Relaxed point defects in ZrTiO4 (P21212)

Each is one defect in a periodic cell, named by the atoms that it adds and removes. Nearby atoms may have rearranged, and its site needn't be the most stable one. Unless it was free, the lattice is the bulk crystal's, which may come from another functional.

One interstitial Zn atom (O64Ti16ZnZr16, charge +2), loosely relaxed in r2SCAN:
97
Lattice="-9.4759 0 5.6482 -9.4759 0 -5.6482 0 -10.1929 5.6482" pbc="T T T"
O -10.608 -0.914 -3.524
Ti -9.504 -2.548 -3.247
Ti -11.895 -0.067 -2.411
Ti -7.152 -0.124 -2.363
O -10.714 -3.443 -2.093
O -12.975 -1.659 -2.094
O -8.241 -1.663 -2.085
O -8.123 -4.267 -0.873
O -15.567 -0.835 -0.872
O -6.073 -0.842 -0.851
O -10.781 -5.915 -0.849
O -12.857 -4.272 -0.836
O -10.834 -0.83 -0.835
Zr -11.848 -2.55 -0.376
Zr -7.099 -2.568 -0.386
Zr -14.217 -5.092 0.429
Zr -9.427 -5.112 0.415
Zr -9.474 -0.01 0.431
Zr -9.454 -10.166 0.462
Zr -4.761 -5.128 0.46
O -8.406 -6.88 0.762
O -10.528 -8.466 0.904
O -13.173 -6.818 0.853
O -15.246 -3.374 0.858
O -10.48 -3.392 0.852
O -5.758 -3.4 0.868
O -17.932 -1.705 0.87
O -13.209 -1.706 0.853
O -8.443 -1.728 0.861
O -3.7 -1.732 0.86
O -13.077 -9.302 2.1
O -8.34 -9.299 2.149
Zn -7.108 -7.646 2.08
O -15.335 -6 2.097
O -10.643 -5.996 2.086
O -17.825 -4.164 2.076
O -13.087 -4.169 2.116
O -8.337 -4.207 2.101
O -3.605 -4.186 2.123
O -15.354 -0.896 2.101
O -10.603 -0.933 2.118
O -5.866 -0.937 2.076
O -5.868 -6 2.151
Ti -14.18 -7.651 2.387
Ti -9.485 -2.589 2.421
Ti -14.21 -2.509 2.419
Ti -4.703 -2.55 2.398
Ti -4.489 -7.699 2.478
Ti -9.728 -7.587 2.478
Ti -16.545 -5.015 3.169
Ti -2.316 -5.029 3.237
Ti -7.146 -0.087 3.17
Ti -11.912 -5.071 3.261
Ti -7.06 -4.97 3.284
Ti -11.785 -0.028 3.261
O -15.445 -8.596 3.454
O -5.949 -8.518 3.507
O -8.267 -6.783 3.506
O -17.722 -6.697 3.454
O -12.987 -6.743 3.55
O -15.453 -3.424 3.534
O -8.237 -1.679 3.535
O -10.767 -8.577 3.585
O -3.449 -6.716 3.586
O -10.727 -3.47 3.555
O -5.973 -3.439 3.562
O -12.964 -1.63 3.553
O -17.629 -9.407 4.771
O -12.909 -9.378 4.8
O -8.119 -9.384 4.816
O -3.399 -9.337 4.782
O -10.814 -5.958 4.782
O -15.539 -5.889 4.771
O -6.094 -5.914 4.814
O -12.878 -4.291 4.819
O -8.138 -4.263 4.796
O -10.812 -0.81 4.82
Zr -16.585 -7.648 4.897
Zr -11.868 -7.664 5.226
Zr -7.11 -7.647 5.245
Zr -2.345 -7.629 5.227
Zr -11.845 -2.549 5.215
Zr -7.115 -2.532 5.261
Zr -14.266 -10.18 6.063
Zr -4.72 -10.188 6.066
Zr -9.497 -5.106 6.066
O -15.288 -8.413 6.409
O -10.517 -8.476 6.501
O -5.744 -8.472 6.468
O -8.471 -6.821 6.469
O -10.515 -3.369 6.507
O -13.161 -6.828 6.552
O -13.049 -9.296 7.735
O -8.356 -9.294 7.745
O -10.614 -5.992 7.748
Ti -9.511 -7.644 8.035
O -10.705 -8.551 9.198
